Relaxed structures: amorphous Al0.8Ba0.2O0.85N0.37 on GaN

The learned potential PET-MAD made the insulator by melting and quenching. DFT then relaxed each cell, the stacks only partly.

A periodic stack with two interfaces, and hydrogen caps where the channel is cut (Al48Ba12Ga120H18N144O57), relaxed in r2SCAN:
399
Lattice="9.5674 5.5237 0 -9.5674 5.5237 0 0 0 50.2562" pbc="T T T"
Ga -1.581 2.764 0.006
Ga 4.775 8.248 0.044
Ga 6.398 5.533 0.08
Ga -0.032 5.587 0.059
Ga -1.534 8.331 0.078
Ga 1.592 2.822 0.189
Ga -3.183 5.54 0.328
N -7.88 4.686 0.527
N 3.243 1.893 0.589
N -4.787 4.599 0.598
N 4.763 4.637 0.583
N 8.033 4.658 0.619
N -3.17 7.407 0.63
N 3.148 7.396 0.601
N -3.191 1.845 0.677
N 0.003 1.869 0.716
N -1.604 4.605 0.704
N 1.584 4.676 0.713
N 0.036 7.444 0.683
Ga -7.959 4.615 2.511
Ga -3.188 1.843 2.612
Ga -0.004 1.834 2.618
Ga -4.811 4.592 2.6
Ga -1.578 4.59 2.646
Ga 1.601 4.621 2.615
Ga 4.767 4.612 2.558
Ga 7.992 4.621 2.582
Ga -6.366 7.362 2.566
Ga -3.189 7.391 2.628
Ga 0.016 7.379 2.608
Ga 3.168 7.36 2.554
N 0 0 3.237
N -4.784 2.762 3.237
N -1.595 2.762 3.237
N 1.595 2.762 3.237
N 4.784 2.762 3.237
N -6.378 5.524 3.237
N -3.189 5.524 3.237
N 0 5.524 3.237
N 3.189 5.524 3.237
N 6.378 5.524 3.237
N -1.595 8.286 3.237
N 1.595 8.286 3.237
Ga 0 0 5.194
Ga -4.784 2.762 5.194
Ga -1.595 2.762 5.194
Ga 1.595 2.762 5.194
Ga 4.784 2.762 5.194
Ga -6.378 5.524 5.194
Ga -3.189 5.524 5.194
Ga 0 5.524 5.194
Ga 3.189 5.524 5.194
Ga 6.378 5.524 5.194
Ga -1.595 8.286 5.194
Ga 1.595 8.286 5.194
N -3.189 1.841 5.835
N 0 1.841 5.835
N 3.189 1.841 5.835
N -7.973 4.603 5.835
N -4.784 4.603 5.835
N -1.595 4.603 5.835
N 1.595 4.603 5.835
N 4.784 4.603 5.835
N 7.973 4.603 5.835
N -3.189 7.365 5.835
N 0 7.365 5.835
N 3.189 7.365 5.835
Ga -3.189 1.841 7.791
Ga 0 1.841 7.791
Ga 3.189 1.841 7.791
Ga -7.973 4.603 7.791
Ga -4.784 4.603 7.791
Ga -1.595 4.603 7.791
Ga 1.595 4.603 7.791
Ga 4.784 4.603 7.791
Ga 7.973 4.603 7.791
Ga -3.189 7.365 7.791
Ga 0 7.365 7.791
Ga 3.189 7.365 7.791
N 0 0 8.432
N -4.784 2.762 8.432
N -1.595 2.762 8.432
N 1.595 2.762 8.432
N 4.784 2.762 8.432
N -6.378 5.524 8.432
N -3.189 5.524 8.432
N 0 5.524 8.432
N 3.189 5.524 8.432
N 6.378 5.524 8.432
N -1.595 8.286 8.432
N 1.595 8.286 8.432
Ga 0 0 10.389
Ga -4.784 2.762 10.389
Ga -1.595 2.762 10.389
Ga 1.595 2.762 10.389
Ga 4.784 2.762 10.389
Ga -6.378 5.524 10.389
Ga -3.189 5.524 10.389
Ga 0 5.524 10.389
Ga 3.189 5.524 10.389
Ga 6.378 5.524 10.389
Ga -1.595 8.286 10.389
Ga 1.595 8.286 10.389
N -3.189 1.841 11.029
N 0 1.841 11.029
N 3.189 1.841 11.029
N -7.973 4.603 11.029
N -4.784 4.603 11.029
N -1.595 4.603 11.029
N 1.595 4.603 11.029
N 4.784 4.603 11.029
N 7.973 4.603 11.029
N -3.189 7.365 11.029
N 0 7.365 11.029
N 3.189 7.365 11.029
H -3.189 1.841 12.049
H 0 1.841 12.049
H 3.189 1.841 12.049
H -7.973 4.603 12.049
H -1.595 4.603 12.049
H 4.784 4.603 12.049
H -3.189 7.365 12.049
H 0 7.365 12.049
H 3.189 7.365 12.049
H -3.189 1.841 16.009
H 0 1.841 16.009
H 3.189 1.841 16.009
H -7.973 4.603 16.009
H -1.595 4.603 16.009
H 4.784 4.603 16.009
H -3.189 7.365 16.009
H 0 7.365 16.009
H 3.189 7.365 16.009
N -3.189 1.841 17.029
N 0 1.841 17.029
N 3.189 1.841 17.029
N -7.973 4.603 17.029
N -4.784 4.603 17.029
N -1.595 4.603 17.029
N 1.595 4.603 17.029
N 4.784 4.603 17.029
N 7.973 4.603 17.029
N -3.189 7.365 17.029
N 0 7.365 17.029
N 3.189 7.365 17.029
Ga 0 0 17.669
Ga -4.784 2.762 17.669
Ga -1.595 2.762 17.669
Ga 1.595 2.762 17.669
Ga 4.784 2.762 17.669
Ga -6.378 5.524 17.669
Ga -3.189 5.524 17.669
Ga 0 5.524 17.669
Ga 3.189 5.524 17.669
Ga 6.378 5.524 17.669
Ga -1.595 8.286 17.669
Ga 1.595 8.286 17.669
N 0 0 19.626
N -4.784 2.762 19.626
N -1.595 2.762 19.626
N 1.595 2.762 19.626
N 4.784 2.762 19.626
N -6.378 5.524 19.626
N -3.189 5.524 19.626
N 0 5.524 19.626
N 3.189 5.524 19.626
N 6.378 5.524 19.626
N -1.595 8.286 19.626
N 1.595 8.286 19.626
Ga -3.189 1.841 20.266
Ga 0 1.841 20.266
Ga 3.189 1.841 20.266
Ga -7.973 4.603 20.266
Ga -4.784 4.603 20.266
Ga -1.595 4.603 20.266
Ga 1.595 4.603 20.266
Ga 4.784 4.603 20.266
Ga 7.973 4.603 20.266
Ga -3.189 7.365 20.266
Ga 0 7.365 20.266
Ga 3.189 7.365 20.266
N -3.189 1.841 22.223
N 0 1.841 22.223
N 3.189 1.841 22.223
N -7.973 4.603 22.223
N -4.784 4.603 22.223
N -1.595 4.603 22.223
N 1.595 4.603 22.223
N 4.784 4.603 22.223
N 7.973 4.603 22.223
N -3.189 7.365 22.223
N 0 7.365 22.223
N 3.189 7.365 22.223
Ga 0 0 22.863
Ga -4.784 2.762 22.863
Ga -1.595 2.762 22.863
Ga 1.595 2.762 22.863
Ga 4.784 2.762 22.863
Ga -6.378 5.524 22.863
Ga -3.189 5.524 22.863
Ga 0 5.524 22.863
Ga 3.189 5.524 22.863
Ga 6.378 5.524 22.863
Ga -1.595 8.286 22.863
Ga 1.595 8.286 22.863
N 0 0 24.82
N -4.784 2.762 24.82
N -1.595 2.762 24.82
N 1.595 2.762 24.82
N 4.784 2.762 24.82
N -6.378 5.524 24.82
N -3.189 5.524 24.82
N 0 5.524 24.82
N 3.189 5.524 24.82
N 6.378 5.524 24.82
N -1.595 8.286 24.82
N 1.595 8.286 24.82
Ga 1.6 4.601 25.425
Ga -3.186 7.354 25.441
Ga -3.188 1.844 25.521
Ga -0.022 1.832 25.487
Ga -7.977 4.612 25.493
Ga -4.795 4.601 25.506
Ga -1.592 4.588 25.456
Ga 4.792 4.593 25.458
Ga 7.97 4.62 25.489
Ga -6.383 7.347 25.459
Ga -0.003 7.371 25.452
Ga 3.196 7.369 25.451
N -0.045 1.816 27.43
N 4.774 4.513 27.392
N -1.554 4.569 27.394
N 1.609 4.585 27.371
N 7.938 4.625 27.423
N -6.422 7.299 27.422
N -3.193 7.296 27.373
N 3.197 7.335 27.384
N -0.027 7.361 27.415
N 1.579 10.108 27.429
N -3.203 1.855 27.493
N -4.809 4.598 27.478
Ga 1.562 2.726 27.936
Ga 0.028 5.518 27.944
Ga -3.154 5.465 28.019
Ga 3.218 5.493 27.951
Ga -4.813 8.167 27.974
Ga -1.639 8.3 27.995
Ga 1.591 8.255 28.012
Ga 4.744 8.27 28.144
Ga -1.6 2.758 28.206
Ga -6.435 5.488 28.202
Ga 6.335 5.523 28.168
Ga -0.027 11 28.178
O 1.452 2.908 29.823
O -2.855 5.093 29.845
O 3.073 5.486 29.847
O 1.655 8.239 29.83
O -1.927 8.405 29.799
O 0.226 5.417 29.874
O -4.654 7.784 29.853
N 0.038 0.176 30.033
N 5.889 5.337 29.987
N 4.573 8.205 30.094
N -1.468 2.927 30.183
N -6.441 5.388 30.161
Al 6.092 3.534 30.366
Al 0.061 1.946 30.534
Al 1.734 4.551 30.468
Al -1.242 4.73 30.626
Al 4.471 6.341 30.696
Al 2.979 9.042 30.65
Al -3.569 3.621 30.904
Al -5.089 6.388 30.973
Al -8.108 5.452 31.16
Ba -0.267 7.902 31.532
O -4.083 5.218 31.932
Ba 7.436 5.835 32.106
O -3.366 9.042 32.06
O 1.922 9.514 32.099
N 0.823 1.36 32.277
N 1.884 4.19 32.261
O -3.324 2.705 32.353
N -1.068 5.322 32.389
O -5.628 7.402 32.365
N 4.159 6.367 32.536
Al 2.309 2.408 32.711
Al -2.769 5.48 33.142
Al 0.337 4.539 33.331
Al -4.301 8.309 33.3
Al 3.194 5.097 33.352
Al 5.146 7.559 33.547
O -3.065 7.096 33.826
Al 0.296 1.623 34.106
O -0.546 3.18 34.138
N 4.212 3.871 34.396
O -2.138 9.631 34.416
O 1.914 2.196 34.501
O -3.041 4.461 34.598
O 6.626 7.075 34.617
O 4.161 8.524 34.633
O 1.658 4.997 34.651
Ba 1.623 9.377 34.902
Al -2.16 8.003 35.133
O -0.496 0.552 35.227
Al -2.022 3.06 35.172
Al -4.653 4.406 35.328
Al 2.648 3.542 35.359
Al 7.24 5.548 35.426
O -5.922 5.58 35.54
O -0.568 7.489 35.617
Al 5.059 3.862 36.213
O -3.453 7.955 36.342
N -1.564 3.3 36.897
N 6.186 5.173 36.868
N 3.251 3.647 37.036
Ba 0.219 5.561 36.965
O -4.372 4.394 37.141
Al -5.864 5.424 37.289
O -7.345 4.496 37.567
Ba -0.248 1.082 37.937
Al -2.775 4.186 37.889
Al 3.073 2.78 38.612
O -1.901 5.663 38.564
O -5.733 6.591 38.602
Ba -2.357 8.336 38.635
Ba 4.725 6.186 38.741
Al 1.71 9.244 39.024
O 2.227 7.562 39.318
O -0.058 9.403 39.281
O 1.735 1.988 39.582
O -3.208 3.729 39.642
O 7.484 6.487 39.617
O 3.594 3.946 39.828
Al -1.969 5.02 40.193
Al -6.666 6.239 40.215
Al -2.252 2.481 40.535
O -0.92 3.668 40.662
N -7.446 4.591 40.688
O 6.136 4.141 40.787
Al 7.183 5.532 41.117
Al 2.125 7.585 41.087
Al 0.273 9.578 41.066
Al 4.571 3.392 41.18
O -5.495 7.136 41.265
O -2.15 6.213 41.415
Ba 1.35 3.726 41.698
O 8.676 5.033 41.91
N 0.465 7.873 41.861
N 6.66 7.111 41.978
N 3.396 6.87 42.134
Al -0.948 6.881 42.573
O 3.911 3.93 42.682
Al 5.066 7.45 42.679
Ba -4.159 6.032 43.158
Al 3.575 5.471 43.409
O -0.448 5.441 43.539
O -2.081 7.671 43.722
O -4.633 3.314 43.863
O 5.029 6.227 44.139
Ba 1.966 8.704 44.137
Ba 7.829 5.521 44.398
N 2.237 5.125 44.595
Al 0.469 5.341 44.996
Al 4.959 7.641 45.206
Al -2.163 7.648 45.443
O 0.605 10.098 45.643
Al 2.366 3.683 45.688
O -0.522 6.872 45.996
O -3.155 1.971 46.147
O 3.421 2.416 46.09
O -3.548 6.696 46.12
O 3.474 7.817 46.058
O -2.481 9.248 46.079
N 0.578 3.824 46.307
Ba -2.178 4.528 46.732
Al -4.987 7.178 47.16
Al 0.923 10.058 47.315
Al -0.13 7.336 47.748
Al 3.101 7.366 47.686
Al 0.058 2.179 47.819
Al -2.859 9.341 47.751
Al 1.189 4.721 47.932
Al 6.408 7.165 47.862
N 1.457 8.399 48.131
N 2.756 5.644 48.225
N 0.394 0.416 48.263
O -5.532 5.943 48.322
O -4.287 8.42 48.317
N -1.674 2.579 48.401
O 6.487 5.456 48.412
O -1.455 8.418 48.433
N -0.272 5.688 48.474
O 4.786 7.813 48.461
O 1.321 3.092 48.659
Ga -6.276 5.637 50.004
Ga 0.082 0.111 50.107
Ga 3.125 5.549 50.087
Ga 1.586 8.369 50.135
Ga 4.811 2.816 50.166

A periodic stack with two interfaces, and hydrogen caps where the channel is cut (Al48Ba12Ga120H18N144O57), relaxed in r2SCAN:
399
Lattice="9.5674 5.5237 0 -9.5674 5.5237 0 0 0 49.7182" pbc="T T T"
Ga 1.604 2.568 0.032
Ga 6.369 5.576 0.006
Ga -1.623 8.357 -0.005
Ga 0.029 5.541 0.079
Ga 3.171 5.528 0.093
Ga -4.794 2.807 0.3
N -4.845 4.696 0.469
N -3.15 1.937 0.575
N 1.602 4.532 0.61
N -1.602 4.669 0.637
N 8.036 4.715 0.555
N -3.231 7.441 0.581
N 3.149 7.407 0.631
N -0.076 1.914 0.699
N 4.784 4.659 0.677
N -0.026 7.393 0.655
N 1.585 10.097 0.725
N 3.25 1.888 0.751
Ga 7.993 4.623 2.542
Ga -3.203 7.381 2.537
Ga -3.154 1.845 2.573
Ga -0.017 1.851 2.6
Ga 3.204 1.856 2.632
Ga -4.793 4.648 2.571
Ga -1.597 4.6 2.564
Ga 1.592 4.579 2.584
Ga 4.786 4.595 2.591
Ga -0.008 7.372 2.59
Ga 3.165 7.366 2.618
Ga 1.588 10.121 2.621
N 0 0 3.237
N -4.784 2.762 3.237
N -1.595 2.762 3.237
N 1.595 2.762 3.237
N 4.784 2.762 3.237
N -6.378 5.524 3.237
N -3.189 5.524 3.237
N 0 5.524 3.237
N 3.189 5.524 3.237
N 6.378 5.524 3.237
N -1.595 8.286 3.237
N 1.595 8.286 3.237
Ga 0 0 5.194
Ga -4.784 2.762 5.194
Ga -1.595 2.762 5.194
Ga 1.595 2.762 5.194
Ga 4.784 2.762 5.194
Ga -6.378 5.524 5.194
Ga -3.189 5.524 5.194
Ga 0 5.524 5.194
Ga 3.189 5.524 5.194
Ga 6.378 5.524 5.194
Ga -1.595 8.286 5.194
Ga 1.595 8.286 5.194
N -3.189 1.841 5.835
N 0 1.841 5.835
N 3.189 1.841 5.835
N -7.973 4.603 5.835
N -4.784 4.603 5.835
N -1.595 4.603 5.835
N 1.595 4.603 5.835
N 4.784 4.603 5.835
N 7.973 4.603 5.835
N -3.189 7.365 5.835
N 0 7.365 5.835
N 3.189 7.365 5.835
Ga -3.189 1.841 7.792
Ga 0 1.841 7.792
Ga 3.189 1.841 7.792
Ga -7.973 4.603 7.792
Ga -4.784 4.603 7.792
Ga -1.595 4.603 7.792
Ga 1.595 4.603 7.792
Ga 4.784 4.603 7.792
Ga 7.973 4.603 7.792
Ga -3.189 7.365 7.792
Ga 0 7.365 7.792
Ga 3.189 7.365 7.792
N 0 0 8.432
N -4.784 2.762 8.432
N -1.595 2.762 8.432
N 1.595 2.762 8.432
N 4.784 2.762 8.432
N -6.378 5.524 8.432
N -3.189 5.524 8.432
N 0 5.524 8.432
N 3.189 5.524 8.432
N 6.378 5.524 8.432
N -1.595 8.286 8.432
N 1.595 8.286 8.432
Ga 0 0 10.389
Ga -4.784 2.762 10.389
Ga -1.595 2.762 10.389
Ga 1.595 2.762 10.389
Ga 4.784 2.762 10.389
Ga -6.378 5.524 10.389
Ga -3.189 5.524 10.389
Ga 0 5.524 10.389
Ga 3.189 5.524 10.389
Ga 6.378 5.524 10.389
Ga -1.595 8.286 10.389
Ga 1.595 8.286 10.389
N -3.189 1.841 11.029
N 0 1.841 11.029
N 3.189 1.841 11.029
N -7.973 4.603 11.029
N -4.784 4.603 11.029
N -1.595 4.603 11.029
N 1.595 4.603 11.029
N 4.784 4.603 11.029
N 7.973 4.603 11.029
N -3.189 7.365 11.029
N 0 7.365 11.029
N 3.189 7.365 11.029
H -3.189 1.841 12.049
H 0 1.841 12.049
H 3.189 1.841 12.049
H -7.973 4.603 12.049
H -1.595 4.603 12.049
H 4.784 4.603 12.049
H -3.189 7.365 12.049
H 0 7.365 12.049
H 3.189 7.365 12.049
H -3.189 1.841 16.009
H 0 1.841 16.009
H 3.189 1.841 16.009
H -7.973 4.603 16.009
H -1.595 4.603 16.009
H 4.784 4.603 16.009
H -3.189 7.365 16.009
H 0 7.365 16.009
H 3.189 7.365 16.009
N -3.189 1.841 17.029
N 0 1.841 17.029
N 3.189 1.841 17.029
N -7.973 4.603 17.029
N -4.784 4.603 17.029
N -1.595 4.603 17.029
N 1.595 4.603 17.029
N 4.784 4.603 17.029
N 7.973 4.603 17.029
N -3.189 7.365 17.029
N 0 7.365 17.029
N 3.189 7.365 17.029
Ga 0 0 17.669
Ga -4.784 2.762 17.669
Ga -1.595 2.762 17.669
Ga 1.595 2.762 17.669
Ga 4.784 2.762 17.669
Ga -6.378 5.524 17.669
Ga -3.189 5.524 17.669
Ga 0 5.524 17.669
Ga 3.189 5.524 17.669
Ga 6.378 5.524 17.669
Ga -1.595 8.286 17.669
Ga 1.595 8.286 17.669
N 0 0 19.626
N -4.784 2.762 19.626
N -1.595 2.762 19.626
N 1.595 2.762 19.626
N 4.784 2.762 19.626
N -6.378 5.524 19.626
N -3.189 5.524 19.626
N 0 5.524 19.626
N 3.189 5.524 19.626
N 6.378 5.524 19.626
N -1.595 8.286 19.626
N 1.595 8.286 19.626
Ga -3.189 1.841 20.266
Ga 0 1.841 20.266
Ga 3.189 1.841 20.266
Ga -7.973 4.603 20.266
Ga -4.784 4.603 20.266
Ga -1.595 4.603 20.266
Ga 1.595 4.603 20.266
Ga 4.784 4.603 20.266
Ga 7.973 4.603 20.266
Ga -3.189 7.365 20.266
Ga 0 7.365 20.266
Ga 3.189 7.365 20.266
N -3.189 1.841 22.223
N 0 1.841 22.223
N 3.189 1.841 22.223
N -7.973 4.603 22.223
N -4.784 4.603 22.223
N -1.595 4.603 22.223
N 1.595 4.603 22.223
N 4.784 4.603 22.223
N 7.973 4.603 22.223
N -3.189 7.365 22.223
N 0 7.365 22.223
N 3.189 7.365 22.223
Ga 0 0 22.863
Ga -4.784 2.762 22.863
Ga -1.595 2.762 22.863
Ga 1.595 2.762 22.863
Ga 4.784 2.762 22.863
Ga -6.378 5.524 22.863
Ga -3.189 5.524 22.863
Ga 0 5.524 22.863
Ga 3.189 5.524 22.863
Ga 6.378 5.524 22.863
Ga -1.595 8.286 22.863
Ga 1.595 8.286 22.863
N 0 0 24.82
N -4.784 2.762 24.82
N -1.595 2.762 24.82
N 1.595 2.762 24.82
N 4.784 2.762 24.82
N -6.378 5.524 24.82
N -3.189 5.524 24.82
N 0 5.524 24.82
N 3.189 5.524 24.82
N 6.378 5.524 24.82
N -1.595 8.286 24.82
N 1.595 8.286 24.82
Ga -3.19 1.846 25.449
Ga 1.6 4.596 25.436
Ga 4.786 4.604 25.434
Ga -0.004 1.837 25.46
Ga -7.962 4.609 25.488
Ga -4.786 4.615 25.548
Ga -1.611 4.599 25.482
Ga 7.976 4.604 25.451
Ga -6.379 7.337 25.46
Ga -3.184 7.357 25.456
Ga 0.012 7.352 25.459
Ga 3.189 7.358 25.461
N 0 1.807 27.382
N 1.631 4.546 27.379
N -1.627 4.583 27.425
N 4.796 4.578 27.373
N -6.341 7.258 27.393
N 0.041 7.275 27.447
N 3.19 7.299 27.425
N 6.355 7.337 27.383
N -3.152 7.363 27.411
N -1.594 10.091 27.415
N 1.613 10.086 27.424
N -4.766 4.593 27.573
Ga -4.791 8.246 27.923
Ga 1.644 2.679 27.984
Ga 0.029 5.378 28.001
Ga 3.195 5.446 28.036
Ga 6.378 5.502 27.992
Ga -1.535 8.248 27.97
Ga 1.627 8.248 28.038
Ga -1.627 2.728 28.083
Ga 4.782 8.236 28.052
Ga 0.018 11.019 28.057
Ga -3.158 5.559 28.247
Ga -6.397 5.479 28.337
O 4.787 2.791 29.792
N -1.567 2.593 29.941
N 1.763 2.66 29.858
O -0.019 5.032 29.905
O 3.463 5.178 29.92
O 6.345 5.742 29.88
O 4.467 7.941 29.932
O 1.608 8.331 29.936
O -1.237 8.129 29.958
N -0.089 10.915 29.971
N -2.895 6.048 30.096
N -6.659 5.309 30.248
Al 0.082 3.175 30.495
Al 4.749 6.238 30.547
Al -1.128 6.264 30.534
Al 3.298 3.437 30.649
Al 8.005 6.387 30.605
Al -3.282 7.805 30.571
Al 0.166 9.203 30.575
Al 1.447 0.933 30.7
Al 3.118 9.052 30.801
Ba -3.227 3.844 31.736
N 0.276 1.887 31.917
O -3.244 8.76 31.986
O -0.876 6.414 32.199
O 4.748 5.873 32.317
O 7.448 5.997 32.279
O 0.608 9.089 32.29
O 3.315 3.18 32.354
N 3.801 8.612 32.445
Al 6.198 4.793 32.773
O 1.788 6.478 32.956
Al 0.284 7.381 33.015
Al 3.447 6.927 33.125
Al -0.872 1.368 33.271
Ba 1.052 4.036 33.601
O -1.605 2.862 33.907
Ba -4.837 7.354 34.032
Al 0.927 9.737 33.997
Al -5.446 3.584 34.206
O -3.896 4.453 34.339
O 6.458 4.262 34.449
N 9.266 5.561 34.449
O -6.966 4.483 34.611
N -0.16 8.229 34.615
O 3.784 7.394 34.851
Al -2.233 4.142 34.982
O -1.073 5.455 35.002
Al -1.443 9.59 34.965
Al -0.162 6.723 35.801
O 1.578 6.048 35.913
N 1.037 2.967 36.041
Al -0.126 0.474 36.255
O -5.845 6.444 36.301
Al -6.724 4.766 36.429
Al 2.893 7.409 36.511
O -2.201 3.681 36.721
O -1.151 9.964 36.683
O -5.347 3.485 36.848
Al 1.775 4.518 36.804
O 1.742 8.697 36.878
Al 2.341 1.848 36.995
N -8.153 5.681 37.146
Al -0.449 3.225 37.204
O 3.181 3.57 37.457
N -0.624 7.219 37.537
O -0.728 1.514 37.589
Al 0.101 8.941 37.591
Al -3.71 3.453 37.788
Ba 5.528 5.26 37.942
O 3.159 6.408 37.964
N 0.604 4.429 38.349
O -3.215 2.007 38.671
Al 0.345 6.24 38.703
Al 0.5 0.664 38.762
O 1.945 1.829 38.94
O -4.018 4.758 38.879
Ba -3.049 6.922 38.925
Al 2.317 3.545 39.113
O 0.125 9.798 39.132
Ba -6.302 4.435 39.741
Al 2.846 6.291 39.796
Al -2.179 1.455 40.044
O -0.49 0.856 40.178
O 6.854 5.235 40.199
N 1.08 6.88 40.212
N 3.14 4.543 40.323
O 3.957 7.457 40.472
Al -1.061 10.016 40.555
O -1.949 8.238 40.871
N -2.046 2.521 41.479
O -2.545 5.453 41.47
Ba 0.298 4.489 41.629
Al 0.516 7.883 41.722
Al -3.023 3.879 41.998
Ba 5.133 4.418 42.09
Al 3.762 7.761 42.144
N -0.032 9.717 42.094
N -6.716 6.053 42.236
Al -2.178 7.026 42.204
O 2.196 8.518 42.374
O -4.718 3.605 42.503
Al -7.864 4.675 42.574
N -0.427 6.792 42.886
O -3.779 7.417 43.023
Al -1.428 2.017 43.118
O 3.806 6.391 43.175
O 0.302 2.468 43.398
Al -5.301 6.535 43.412
Al 1.742 1.479 43.455
O -2.607 3.293 43.929
O 7.915 5.96 43.906
Al -0.505 10.121 43.905
O -8.424 5.405 44.186
Al -4.31 3.713 44.271
O 3.106 2.04 44.432
O -4.77 5.343 44.654
Al -0.09 6.96 44.663
Al 3.542 6.562 44.885
N -0.461 8.768 45.182
O 4.336 8.14 45.282
O 1.755 6.538 45.419
O 4.403 5.238 45.611
O -1.049 5.882 45.674
Ba -3.391 7.488 46.065
Ba -2.589 1.505 46.18
Ba -6.882 4.749 46.263
Ba 1.809 3.126 46.503
Al -0.255 8.657 46.957
Al -1.29 4.956 47.166
Al 1.628 6.586 47.231
Al 4.521 4.828 47.3
N -1.168 3.158 47.613
N 4.279 3.075 47.737
N 1.373 8.337 47.739
O -2.822 5.626 47.813
O 0.273 5.623 47.916
O 3.038 5.739 47.914
O 5.936 5.652 47.946
O -1.665 8.551 47.888
N -7.936 6.452 48.359
Ga 4.71 2.833 49.546
Ga -1.5 2.899 49.457
Ga -3.154 5.61 49.62
Ga 0.176 0.153 49.659
Ga -6.574 5.678 49.698
Ga 1.522 8.345 49.662
